Relaxed structures from a DFT study of interstitial H at the inversion domain boundary of the type IDB* on (10-10) in GaN (P63mc)

They can include metastable forms and reference structures, such as a clean host or a free molecule. Learned potentials proposed many of the starting structures, and made any amorphous part.

A guest at one site (Ga144HN144, charge +1), relaxed in r2SCAN:
289
Lattice="9.551 0 0 0 10.3685 0 0 0 33.1744" pbc="T T T"
N 0.004 3.204 0.878
N 3.187 3.204 0.874
N 6.372 3.204 0.874
Ga 0.004 5.159 0.858
Ga 3.19 5.159 0.856
Ga 6.368 5.159 0.856
N 0.004 8.388 0.871
N 3.188 8.387 0.869
N 6.371 8.387 0.869
Ga 0.004 10.339 0.864
Ga 3.188 10.339 0.862
Ga 6.371 10.339 0.862
N 1.594 0.613 1.797
N 4.779 0.608 1.79
N 7.964 0.613 1.797
Ga 1.6 2.562 1.768
Ga 4.779 2.559 1.774
Ga 7.959 2.562 1.768
N 1.598 5.795 1.783
N 4.779 5.794 1.786
N 7.961 5.795 1.783
Ga 1.597 7.749 1.774
Ga 4.779 7.746 1.777
Ga 7.962 7.749 1.774
N 1.596 3.208 3.648
N 4.779 3.201 3.619
N 7.963 3.208 3.648
Ga 1.608 5.169 3.609
Ga 4.779 5.157 3.616
Ga 7.951 5.169 3.609
N 1.599 8.39 3.625
N 4.779 8.381 3.625
N 7.96 8.39 3.625
Ga 1.609 10.337 3.625
Ga 4.779 10.332 3.618
Ga 7.95 10.337 3.625
Ga 0.004 2.525 4.425
Ga 3.204 2.547 4.531
Ga 6.355 2.547 4.531
N 0.004 5.808 4.504
N 3.189 5.787 4.544
N 6.37 5.787 4.544
Ga 3.191 7.737 4.534
Ga 6.368 7.737 4.534
Ga 0.004 7.766 4.52
N 0.004 0.621 4.569
N 3.191 0.603 4.551
N 6.368 0.603 4.551
Ga 0.004 5.302 6.336
N 3.205 3.204 6.367
N 6.354 3.204 6.367
Ga 3.189 5.154 6.39
Ga 6.37 5.154 6.39
N 0.004 8.381 6.378
N 3.195 8.377 6.377
N 6.364 8.377 6.377
Ga 0.004 10.321 6.41
Ga 3.205 10.311 6.389
Ga 6.354 10.311 6.389
N 0.004 3.272 6.59
N 1.607 0.555 7.285
N 4.779 0.59 7.28
N 7.952 0.555 7.285
Ga 1.712 2.49 7.286
Ga 7.847 2.49 7.286
Ga 4.779 2.569 7.28
N 1.598 5.786 7.267
N 4.779 5.764 7.277
N 7.961 5.786 7.267
Ga 4.779 7.744 7.277
Ga 1.606 7.772 7.28
Ga 7.953 7.772 7.28
H 0.004 3.647 7.553
Ga 4.779 0.647 9.236
N 1.603 2.618 9.216
N 4.779 2.63 9.216
N 7.956 2.618 9.216
Ga 1.597 5.84 9.23
Ga 4.779 5.83 9.231
Ga 7.962 5.84 9.23
N 1.597 7.819 9.217
N 4.779 7.811 9.216
N 7.962 7.819 9.217
Ga 1.597 0.631 9.253
Ga 7.962 0.631 9.253
N 0.004 0.011 10.12
N 3.192 0.013 10.118
N 6.367 0.013 10.118
Ga 0.004 3.245 10.12
Ga 3.19 3.258 10.116
Ga 6.369 3.258 10.116
N 0.004 5.193 10.1
N 3.185 5.201 10.107
N 6.374 5.201 10.107
Ga 0.004 8.435 10.113
Ga 3.192 8.437 10.112
Ga 6.367 8.437 10.112
N 0.004 2.613 11.948
N 3.188 2.616 11.949
N 6.371 2.616 11.949
N 0.004 7.797 11.947
N 3.188 7.8 11.947
N 6.371 7.8 11.947
Ga 0.004 0.663 11.973
Ga 3.189 0.666 11.969
Ga 6.369 0.666 11.969
Ga 0.004 5.848 11.961
Ga 3.187 5.851 11.962
Ga 6.371 5.851 11.962
N 1.597 0.022 12.868
N 4.779 0.022 12.87
N 7.962 0.022 12.868
Ga 1.597 3.253 12.875
Ga 4.779 3.254 12.876
Ga 7.961 3.253 12.875
N 1.595 5.206 12.863
N 4.779 5.207 12.863
N 7.964 5.206 12.863
Ga 1.596 8.435 12.873
Ga 4.779 8.437 12.874
Ga 7.962 8.435 12.873
Ga 1.596 0.663 14.716
Ga 4.779 0.663 14.717
Ga 7.963 0.663 14.716
N 1.595 2.616 14.704
N 4.779 2.616 14.706
N 7.963 2.616 14.704
Ga 1.595 5.848 14.712
Ga 4.779 5.848 14.712
Ga 7.963 5.848 14.712
N 1.596 7.8 14.704
N 4.779 7.8 14.705
N 7.963 7.8 14.704
N 0.004 0.024 15.624
N 3.188 0.024 15.624
N 6.371 0.024 15.624
Ga 0.004 3.256 15.63
Ga 3.187 3.256 15.63
Ga 6.371 3.256 15.63
N 0.004 5.208 15.622
N 3.187 5.209 15.621
N 6.372 5.209 15.621
Ga 0.004 8.439 15.629
Ga 3.188 8.439 15.629
Ga 6.371 8.439 15.629
Ga 0.004 0.665 17.468
Ga 3.188 0.665 17.468
Ga 6.371 0.665 17.468
N 0.004 2.618 17.461
N 3.187 2.618 17.462
N 6.371 2.618 17.462
Ga 0.004 5.849 17.466
Ga 3.187 5.849 17.466
Ga 6.371 5.849 17.466
N 0.004 7.802 17.461
N 3.187 7.802 17.461
N 6.371 7.802 17.461
N 1.596 0.027 18.38
N 4.779 0.027 18.38
N 7.963 0.027 18.38
Ga 1.596 3.259 18.383
Ga 4.779 3.259 18.382
Ga 7.963 3.259 18.383
N 1.596 5.212 18.379
N 4.779 5.212 18.379
N 7.963 5.212 18.379
Ga 1.596 8.443 18.382
Ga 4.779 8.443 18.382
Ga 7.963 8.443 18.382
Ga 1.596 0.667 20.223
Ga 4.779 0.667 20.223
Ga 7.963 0.667 20.223
N 1.596 2.622 20.218
N 4.779 2.622 20.218
N 7.963 2.622 20.218
Ga 1.596 5.852 20.222
Ga 4.779 5.852 20.222
Ga 7.963 5.852 20.222
N 1.596 7.806 20.218
N 4.779 7.806 20.218
N 7.963 7.806 20.218
N 0.004 0.032 21.137
N 3.188 0.032 21.137
N 6.371 0.032 21.137
Ga 0.004 3.267 21.13
Ga 3.188 3.267 21.13
Ga 6.371 3.267 21.13
N 0.004 5.216 21.136
N 3.188 5.216 21.136
N 6.371 5.216 21.136
Ga 0.004 8.451 21.13
Ga 3.188 8.451 21.13
Ga 6.371 8.451 21.13
Ga 0.004 0.673 22.983
Ga 3.188 0.673 22.983
Ga 6.371 0.673 22.983
N 0.004 2.618 22.971
N 3.188 2.618 22.971
N 6.371 2.618 22.971
Ga 0.004 5.858 22.983
Ga 3.188 5.858 22.983
Ga 6.371 5.858 22.983
N 0.004 7.802 22.971
N 3.188 7.802 22.971
N 6.371 7.802 22.971
N 1.596 0.047 23.865
N 4.779 0.047 23.865
N 7.963 0.047 23.865
Ga 1.596 3.25 23.855
Ga 4.779 3.25 23.855
Ga 7.963 3.25 23.855
N 1.596 5.231 23.864
N 4.779 5.231 23.864
N 7.963 5.231 23.864
Ga 1.596 8.434 23.855
Ga 4.779 8.434 23.855
Ga 7.963 8.434 23.855
N 1.596 3.188 25.804
N 4.779 3.188 25.805
N 7.963 3.188 25.804
Ga 1.596 5.169 25.807
Ga 4.779 5.169 25.807
Ga 7.963 5.169 25.807
N 1.596 8.372 25.804
N 4.779 8.372 25.804
N 7.963 8.372 25.804
Ga 1.596 10.353 25.808
Ga 4.779 10.353 25.808
Ga 7.963 10.353 25.808
N 0.004 0.616 26.698
N 3.188 0.616 26.699
N 6.371 0.616 26.699
Ga 0.004 2.56 26.68
Ga 3.188 2.56 26.68
Ga 6.371 2.56 26.68
N 0.004 5.8 26.697
N 3.187 5.8 26.697
N 6.371 5.8 26.697
Ga 0.004 7.744 26.679
Ga 3.188 7.744 26.679
Ga 6.371 7.744 26.679
N 0.004 3.2 28.533
N 3.187 3.2 28.534
N 6.371 3.2 28.534
Ga 0.004 5.15 28.532
Ga 3.187 5.15 28.532
Ga 6.371 5.15 28.532
N 0.004 8.385 28.532
N 3.187 8.385 28.532
N 6.371 8.385 28.532
Ga 0.004 10.334 28.533
Ga 3.187 10.334 28.534
Ga 6.371 10.334 28.534
Ga 1.595 2.564 29.441
Ga 4.779 2.564 29.441
Ga 7.963 2.564 29.441
N 1.596 5.794 29.449
N 4.779 5.794 29.449
N 7.963 5.794 29.449
Ga 1.596 7.748 29.44
Ga 4.779 7.748 29.44
Ga 7.963 7.748 29.44
N 1.595 0.61 29.452
N 4.779 0.61 29.452
N 7.963 0.61 29.452
N 1.595 3.203 31.291
N 4.779 3.202 31.292
N 7.964 3.203 31.291
Ga 1.596 5.156 31.279
Ga 4.779 5.156 31.278
Ga 7.963 5.156 31.279
N 1.595 8.387 31.288
N 4.779 8.387 31.288
N 7.963 8.387 31.288
Ga 1.595 10.339 31.282
Ga 4.779 10.339 31.282
Ga 7.963 10.339 31.282
N 0.004 0.611 32.211
N 3.187 0.611 32.21
N 6.372 0.611 32.21
Ga 0.004 2.563 32.196
Ga 3.187 2.563 32.196
Ga 6.372 2.563 32.196
N 0.004 5.795 32.206
N 3.188 5.795 32.204
N 6.371 5.795 32.204
Ga 0.004 7.749 32.195
Ga 3.188 7.749 32.195
Ga 6.371 7.749 32.195

A guest at one site (Ga144HN144, charge +1), relaxed in r2SCAN:
289
Lattice="9.551 0 0 0 10.3685 0 0 0 33.1744" pbc="T T T"
N 3.192 3.185 0.849
N 6.335 3.185 0.842
N 9.542 3.171 0.86
Ga 3.181 5.14 0.86
Ga 6.356 5.14 0.859
Ga 9.544 5.13 0.858
N 3.178 8.358 0.87
N 6.361 8.358 0.87
N 9.546 8.357 0.871
Ga 3.183 10.308 0.852
Ga 6.354 10.308 0.851
Ga 9.545 10.307 0.854
Ga 1.617 2.534 1.711
Ga 7.91 2.534 1.698
N 1.587 0.583 1.786
N 4.769 0.582 1.788
N 7.95 0.582 1.784
Ga 4.765 2.533 1.778
N 1.582 5.758 1.795
N 4.769 5.769 1.794
N 7.955 5.759 1.792
Ga 1.587 7.711 1.775
Ga 4.77 7.722 1.785
Ga 7.953 7.711 1.773
N 1.585 3.173 3.602
N 4.76 3.176 3.624
N 7.921 3.179 3.578
Ga 1.579 5.15 3.636
Ga 4.768 5.133 3.628
Ga 7.957 5.15 3.634
N 1.592 8.337 3.626
N 7.95 8.334 3.625
N 4.77 8.361 3.63
Ga 1.625 10.269 3.608
Ga 4.768 10.314 3.625
Ga 7.911 10.264 3.605
Ga 9.514 2.33 4.055
N 9.542 0.525 4.509
N 3.176 0.586 4.547
N 6.362 0.586 4.543
Ga 3.178 2.529 4.548
Ga 6.347 2.53 4.538
N 6.362 5.766 4.549
Ga 6.356 7.716 4.549
N 3.176 5.765 4.551
N 9.544 5.76 4.585
Ga 3.186 7.717 4.55
Ga 9.547 7.727 4.551
H 0.265 3.269 5.643
N 3.186 3.211 6.38
N 6.377 3.211 6.367
Ga 3.187 5.162 6.409
Ga 6.366 5.161 6.405
N 0.003 8.402 6.387
N 3.192 8.398 6.381
N 6.364 8.397 6.381
Ga 0.006 10.349 6.411
Ga 3.191 10.338 6.405
Ga 6.363 10.337 6.4
Ga -0.001 5.291 6.485
N 0.04 3.326 6.629
N 1.597 0.61 7.288
N 4.779 0.611 7.28
N 7.963 0.61 7.272
Ga 4.786 2.589 7.28
Ga 7.926 2.576 7.298
N 1.623 5.83 7.305
N 4.778 5.783 7.286
N 7.93 5.824 7.305
Ga 1.608 7.803 7.3
Ga 4.778 7.767 7.286
Ga 7.948 7.801 7.298
Ga 1.67 2.578 7.366
Ga 4.782 0.676 9.239
Ga 7.966 0.671 9.244
N 4.785 2.66 9.218
N 7.967 2.653 9.224
Ga 4.782 5.856 9.243
N 4.782 7.837 9.223
N 1.598 7.856 9.237
N 7.964 7.854 9.233
Ga 1.599 0.655 9.262
N 1.615 2.637 9.273
Ga 1.606 5.876 9.259
Ga 7.957 5.874 9.258
N 0.001 0.044 10.125
N 3.198 0.04 10.124
N 6.372 0.046 10.117
Ga 0.007 3.285 10.122
Ga 3.205 3.285 10.139
Ga 6.375 3.284 10.12
N 0.006 5.231 10.117
N 3.193 5.228 10.128
N 6.372 5.227 10.126
Ga 0.004 8.47 10.128
Ga 3.197 8.466 10.124
Ga 6.368 8.47 10.121
Ga 0.004 0.695 11.977
Ga 3.193 0.692 11.976
Ga 6.373 0.693 11.972
N 0.005 2.645 11.957
N 3.197 2.641 11.967
N 6.374 2.642 11.954
Ga 0.006 5.876 11.975
Ga 3.192 5.877 11.979
Ga 6.371 5.878 11.976
N 0.005 7.825 11.959
N 3.191 7.826 11.959
N 6.372 7.827 11.956
N 1.598 0.048 12.872
N 4.784 0.047 12.875
N 7.964 0.047 12.873
Ga 1.599 3.277 12.882
Ga 4.786 3.278 12.888
Ga 7.964 3.278 12.882
N 1.598 5.231 12.874
N 4.783 5.231 12.878
N 7.965 5.232 12.874
Ga 1.598 8.462 12.882
Ga 4.782 8.462 12.884
Ga 7.964 8.462 12.882
Ga 1.597 0.684 14.72
Ga 4.781 0.684 14.722
Ga 7.963 0.684 14.721
N 1.596 2.636 14.712
N 4.782 2.636 14.716
N 7.964 2.637 14.712
Ga 1.596 5.869 14.721
Ga 4.781 5.869 14.724
Ga 7.964 5.869 14.721
N 1.596 7.821 14.712
N 4.78 7.821 14.714
N 7.963 7.821 14.712
N 0.005 0.043 15.628
N 3.188 0.043 15.628
N 6.373 0.043 15.63
Ga 0.005 3.274 15.635
Ga 3.188 3.274 15.635
Ga 6.373 3.275 15.638
N 0.005 5.227 15.629
N 3.188 5.227 15.629
N 6.373 5.227 15.63
Ga 0.004 8.459 15.635
Ga 3.188 8.459 15.636
Ga 6.372 8.459 15.636
Ga 0.003 0.68 17.471
Ga 3.187 0.68 17.472
Ga 6.371 0.68 17.472
N 0.003 2.633 17.466
N 3.187 2.632 17.467
N 6.371 2.632 17.468
Ga 0.003 5.864 17.472
Ga 3.187 5.864 17.472
Ga 6.371 5.864 17.473
N 0.003 7.817 17.466
N 3.187 7.817 17.467
N 6.37 7.817 17.468
N 1.595 0.04 18.383
N 4.778 0.04 18.384
N 7.963 0.04 18.384
Ga 1.595 3.272 18.386
Ga 4.778 3.272 18.386
Ga 7.963 3.272 18.386
N 1.595 5.224 18.384
N 4.779 5.224 18.384
N 7.963 5.224 18.384
Ga 1.595 8.456 18.386
Ga 4.778 8.456 18.386
Ga 7.962 8.456 18.386
Ga 1.593 0.676 20.225
Ga 4.777 0.676 20.225
Ga 7.961 0.676 20.225
N 1.593 2.63 20.221
N 4.777 2.63 20.221
N 7.961 2.63 20.221
Ga 1.593 5.86 20.225
Ga 4.777 5.86 20.225
Ga 7.961 5.86 20.225
N 1.593 7.814 20.221
N 4.777 7.814 20.221
N 7.961 7.814 20.221
N 0.002 0.038 21.139
N 3.185 0.038 21.139
N 6.369 0.038 21.139
Ga 0.001 3.273 21.13
Ga 3.185 3.273 21.13
Ga 6.369 3.273 21.13
N 0.002 5.223 21.139
N 3.185 5.223 21.139
N 6.369 5.223 21.139
Ga 0.001 8.458 21.131
Ga 3.185 8.458 21.131
Ga 6.369 8.458 21.131
Ga 0 0.676 22.984
Ga 3.184 0.676 22.984
Ga 6.367 0.676 22.984
N 0 2.62 22.971
N 3.183 2.62 22.971
N 6.367 2.62 22.971
Ga 0 5.86 22.984
Ga 3.184 5.86 22.984
Ga 6.367 5.86 22.984
N 0 7.804 22.971
N 3.183 7.804 22.971
N 6.367 7.804 22.971
N 1.592 0.047 23.865
N 4.775 0.047 23.865
N 7.959 0.047 23.865
Ga 1.591 3.25 23.852
Ga 4.775 3.25 23.852
Ga 7.959 3.25 23.852
N 1.592 5.231 23.865
N 4.775 5.231 23.865
N 7.959 5.231 23.865
Ga 1.591 8.434 23.854
Ga 4.775 8.434 23.854
Ga 7.959 8.434 23.854
N 1.589 3.182 25.801
N 4.773 3.182 25.801
N 7.957 3.182 25.801
Ga 1.589 5.163 25.806
Ga 4.773 5.163 25.806
Ga 7.957 5.163 25.806
N 1.589 8.366 25.803
N 4.773 8.366 25.803
N 7.957 8.366 25.803
Ga 1.589 10.347 25.806
Ga 4.773 10.347 25.806
Ga 7.957 10.347 25.806
N 3.181 0.608 26.697
N 6.365 0.608 26.697
N 9.549 0.608 26.698
Ga 3.18 2.552 26.672
Ga 6.365 2.552 26.672
Ga 9.548 2.552 26.674
N 3.181 5.792 26.697
N 6.365 5.792 26.698
N 9.549 5.792 26.698
Ga 3.181 7.736 26.676
Ga 6.365 7.736 26.676
Ga 9.548 7.736 26.676
N 3.178 3.188 28.526
N 6.364 3.188 28.526
N 9.547 3.188 28.529
Ga 3.179 5.137 28.529
Ga 6.364 5.137 28.529
Ga 9.547 5.137 28.53
N 3.179 8.371 28.531
N 6.364 8.371 28.531
N 9.547 8.371 28.531
Ga 3.179 10.32 28.528
Ga 6.364 10.32 28.528
Ga 9.547 10.32 28.529
N 1.588 0.594 29.448
N 4.771 0.595 29.446
N 7.955 0.594 29.448
Ga 1.588 2.548 29.431
Ga 4.77 2.548 29.425
Ga 7.955 2.548 29.431
N 1.588 5.779 29.449
N 4.771 5.78 29.448
N 7.955 5.779 29.449
Ga 1.588 7.732 29.437
Ga 4.771 7.733 29.436
Ga 7.955 7.732 29.437
N 1.587 3.183 31.282
N 4.767 3.186 31.271
N 7.952 3.182 31.282
Ga 1.587 5.136 31.277
Ga 4.77 5.139 31.275
Ga 7.953 5.136 31.277
N 1.587 8.366 31.288
N 4.77 8.366 31.286
N 7.954 8.366 31.288
Ga 1.587 10.317 31.275
Ga 4.77 10.317 31.272
Ga 7.954 10.317 31.275
N 3.179 0.589 32.202
N 6.361 0.588 32.201
N 9.546 0.587 32.204
Ga 3.184 2.541 32.175
Ga 6.352 2.54 32.171
Ga 9.545 2.538 32.176
N 3.178 5.774 32.206
N 6.362 5.774 32.205
N 9.546 5.771 32.207
Ga 3.179 7.726 32.193
Ga 6.361 7.726 32.193
Ga 9.546 7.725 32.193

A guest at one site (Ga144HN144, charge +1), relaxed in r2SCAN:
289
Lattice="9.551 0 0 0 10.3685 0 0 0 33.1744" pbc="T T T"
N 0.003 3.204 0.896
N 3.181 3.204 0.896
N 6.368 3.198 0.866
Ga 3.195 5.163 0.854
Ga 6.368 5.152 0.859
Ga 9.54 5.163 0.854
N 3.187 8.389 0.87
N 6.368 8.378 0.87
N 9.548 8.389 0.87
Ga 3.193 10.337 0.868
Ga 6.368 10.329 0.86
Ga 9.542 10.337 0.868
Ga 1.592 2.537 1.715
N 1.592 0.62 1.815
N 4.78 0.6 1.795
N 7.955 0.6 1.795
Ga 4.79 2.548 1.78
Ga 7.945 2.548 1.78
N 1.592 5.807 1.752
N 4.777 5.784 1.79
N 7.958 5.784 1.79
Ga 4.779 7.738 1.782
Ga 7.956 7.738 1.782
Ga 1.592 7.767 1.769
N 4.795 3.192 3.617
N 7.94 3.192 3.617
Ga 4.779 5.152 3.627
Ga 7.956 5.152 3.627
Ga 1.592 5.3 3.58
N 1.592 8.367 3.627
N 4.782 8.364 3.626
N 7.953 8.364 3.626
Ga 1.592 10.318 3.643
Ga 4.793 10.306 3.624
Ga 7.942 10.306 3.624
N 1.592 3.236 3.772
N 3.186 5.787 4.542
N 6.367 5.773 4.55
N 9.549 5.787 4.542
Ga 3.194 7.744 4.55
Ga 6.368 7.722 4.549
Ga 9.541 7.745 4.55
N 3.196 0.56 4.552
N 6.368 0.593 4.552
N 9.539 0.56 4.552
Ga 3.311 2.466 4.566
Ga 6.368 2.54 4.551
Ga 9.424 2.466 4.566
H 1.593 3.585 4.742
N 3.185 3.189 6.367
N 6.367 3.194 6.383
N 9.55 3.189 6.367
Ga 3.19 5.147 6.404
Ga 6.368 5.14 6.404
Ga 9.545 5.147 6.404
N -0.001 8.373 6.387
N 3.185 8.373 6.387
N 6.367 8.378 6.382
Ga 3.187 10.311 6.423
Ga 6.367 10.323 6.408
Ga 9.548 10.311 6.423
N 1.592 0.58 7.279
N 4.776 0.588 7.282
N 7.959 0.588 7.282
Ga 1.592 2.555 7.281
Ga 4.781 2.569 7.292
Ga 7.954 2.569 7.292
N 1.592 5.758 7.275
N 4.776 5.766 7.278
N 7.959 5.766 7.278
Ga 1.592 7.743 7.28
Ga 4.779 7.749 7.283
Ga 7.956 7.749 7.283
Ga 1.592 0.65 9.24
Ga 4.776 0.651 9.24
Ga 7.959 0.651 9.24
N 1.592 2.634 9.213
N 4.776 2.634 9.222
N 7.959 2.634 9.222
Ga 1.592 5.834 9.236
Ga 4.775 5.836 9.238
Ga 7.96 5.836 9.238
N 1.592 7.814 9.215
N 4.776 7.816 9.217
N 7.959 7.816 9.218
N 0 0.02 10.114
N 3.184 0.02 10.114
N 6.367 0.021 10.115
Ga 0.001 3.262 10.11
Ga 3.183 3.262 10.11
Ga 6.367 3.263 10.113
N 0 5.205 10.113
N 3.183 5.205 10.113
N 6.367 5.206 10.113
Ga 0 8.443 10.108
Ga 3.184 8.443 10.108
Ga 6.367 8.445 10.109
N 0.001 2.623 11.946
N 3.183 2.623 11.946
N 6.367 2.623 11.948
N 0 7.807 11.946
N 3.184 7.807 11.946
N 6.367 7.808 11.947
Ga 0 0.673 11.965
Ga 3.184 0.673 11.965
Ga 6.367 0.673 11.966
Ga 0 5.858 11.964
Ga 3.184 5.858 11.964
Ga 6.367 5.858 11.965
N 1.592 0.03 12.867
N 4.775 0.03 12.867
N 7.96 0.03 12.867
Ga 1.592 3.26 12.872
Ga 4.775 3.26 12.872
Ga 7.96 3.26 12.872
N 1.592 5.214 12.866
N 4.775 5.214 12.866
N 7.96 5.214 12.866
Ga 1.592 8.444 12.871
Ga 4.775 8.444 12.871
Ga 7.96 8.444 12.871
Ga 1.592 0.67 14.713
Ga 4.776 0.67 14.713
Ga 7.959 0.67 14.713
N 1.592 2.623 14.705
N 4.775 2.623 14.705
N 7.96 2.623 14.705
Ga 1.592 5.855 14.712
Ga 4.776 5.855 14.712
Ga 7.959 5.855 14.712
N 1.592 7.807 14.704
N 4.776 7.807 14.704
N 7.959 7.807 14.704
N 0 0.031 15.624
N 3.184 0.031 15.624
N 6.367 0.031 15.624
Ga 0 3.262 15.628
Ga 3.184 3.262 15.628
Ga 6.367 3.262 15.627
N 0 5.216 15.624
N 3.184 5.216 15.624
N 6.367 5.216 15.623
Ga 0 8.447 15.627
Ga 3.184 8.447 15.627
Ga 6.367 8.447 15.627
Ga 0 0.672 17.466
Ga 3.184 0.672 17.466
Ga 6.367 0.672 17.465
N 0 2.625 17.462
N 3.184 2.625 17.462
N 6.367 2.625 17.462
Ga 0 5.856 17.465
Ga 3.184 5.856 17.465
Ga 6.367 5.856 17.465
N 0 7.809 17.462
N 3.184 7.809 17.462
N 6.367 7.809 17.462
N 1.592 0.034 18.381
N 4.776 0.034 18.381
N 7.959 0.034 18.381
Ga 1.592 3.266 18.381
Ga 4.776 3.266 18.381
Ga 7.959 3.266 18.381
N 1.592 5.218 18.381
N 4.776 5.218 18.38
N 7.959 5.218 18.38
Ga 1.592 8.45 18.38
Ga 4.776 8.45 18.38
Ga 7.959 8.45 18.38
Ga 1.592 0.674 20.221
Ga 4.776 0.674 20.221
Ga 7.959 0.674 20.221
N 1.592 2.628 20.219
N 4.776 2.628 20.219
N 7.959 2.628 20.219
Ga 1.592 5.858 20.221
Ga 4.776 5.858 20.221
Ga 7.959 5.858 20.221
N 1.592 7.812 20.219
N 4.776 7.812 20.219
N 7.959 7.812 20.219
N 0 0.038 21.138
N 3.184 0.038 21.138
N 6.367 0.038 21.138
Ga 0 3.273 21.128
Ga 3.184 3.273 21.128
Ga 6.367 3.273 21.128
N 0 5.223 21.138
N 3.184 5.223 21.138
N 6.368 5.223 21.138
Ga 0 8.457 21.128
Ga 3.184 8.457 21.128
Ga 6.367 8.457 21.128
Ga 0 0.679 22.982
Ga 3.184 0.679 22.982
Ga 6.367 0.679 22.982
N 0 2.624 22.972
N 3.184 2.624 22.972
N 6.367 2.624 22.973
Ga 0 5.864 22.982
Ga 3.184 5.864 22.982
Ga 6.367 5.864 22.982
N 0 7.808 22.972
N 3.184 7.808 22.972
N 6.368 7.808 22.972
N 1.592 0.053 23.866
N 4.776 0.053 23.867
N 7.959 0.053 23.867
Ga 1.592 3.256 23.854
Ga 4.776 3.255 23.855
Ga 7.959 3.255 23.855
N 1.592 5.236 23.866
N 4.776 5.236 23.866
N 7.959 5.236 23.866
Ga 1.592 8.44 23.854
Ga 4.776 8.44 23.854
Ga 7.959 8.44 23.854
N 1.592 3.193 25.806
N 4.776 3.193 25.807
N 7.959 3.193 25.807
Ga 1.592 5.174 25.806
Ga 4.776 5.174 25.806
Ga 7.959 5.174 25.806
N 1.592 8.377 25.805
N 4.776 8.377 25.805
N 7.959 8.377 25.805
Ga 1.592 10.358 25.807
Ga 4.776 10.358 25.808
Ga 7.959 10.358 25.808
N 0 0.62 26.701
N 3.184 0.62 26.701
N 6.368 0.62 26.702
Ga 0 2.564 26.679
Ga 3.184 2.564 26.679
Ga 6.368 2.564 26.68
N 0 5.804 26.699
N 3.184 5.804 26.699
N 6.368 5.804 26.699
Ga 0 7.748 26.678
Ga 3.184 7.748 26.678
Ga 6.368 7.749 26.678
N 0.001 3.203 28.537
N 3.183 3.203 28.537
N 6.368 3.202 28.538
Ga 0 5.152 28.531
Ga 3.184 5.152 28.531
Ga 6.368 5.152 28.53
N 0 8.387 28.534
N 3.184 8.387 28.534
N 6.368 8.387 28.534
Ga 0.001 10.336 28.533
Ga 3.183 10.336 28.533
Ga 6.368 10.336 28.534
Ga 1.592 2.565 29.442
Ga 4.774 2.565 29.441
Ga 7.961 2.565 29.441
Ga 4.776 7.75 29.439
Ga 7.959 7.75 29.439
Ga 1.592 7.75 29.439
N 1.592 0.612 29.457
N 4.775 0.611 29.455
N 7.96 0.611 29.455
N 1.592 5.796 29.452
N 4.776 5.795 29.45
N 7.959 5.795 29.45
N 1.592 3.203 31.299
N 4.774 3.203 31.296
N 7.961 3.203 31.296
Ga 1.592 5.158 31.279
Ga 4.778 5.157 31.277
Ga 7.957 5.157 31.277
N 1.592 8.387 31.291
N 4.776 8.386 31.289
N 7.959 8.386 31.289
Ga 1.592 10.338 31.284
Ga 4.776 10.338 31.282
Ga 7.96 10.338 31.282
N 0.002 0.612 32.217
N 3.182 0.612 32.217
N 6.368 0.607 32.209
Ga 3.185 2.562 32.195
Ga 6.368 2.559 32.195
Ga 9.55 2.562 32.195
N 3.186 5.794 32.204
N 6.368 5.793 32.206
N 9.549 5.794 32.204
Ga 3.185 7.749 32.195
Ga 6.368 7.746 32.196
Ga 9.55 7.749 32.195
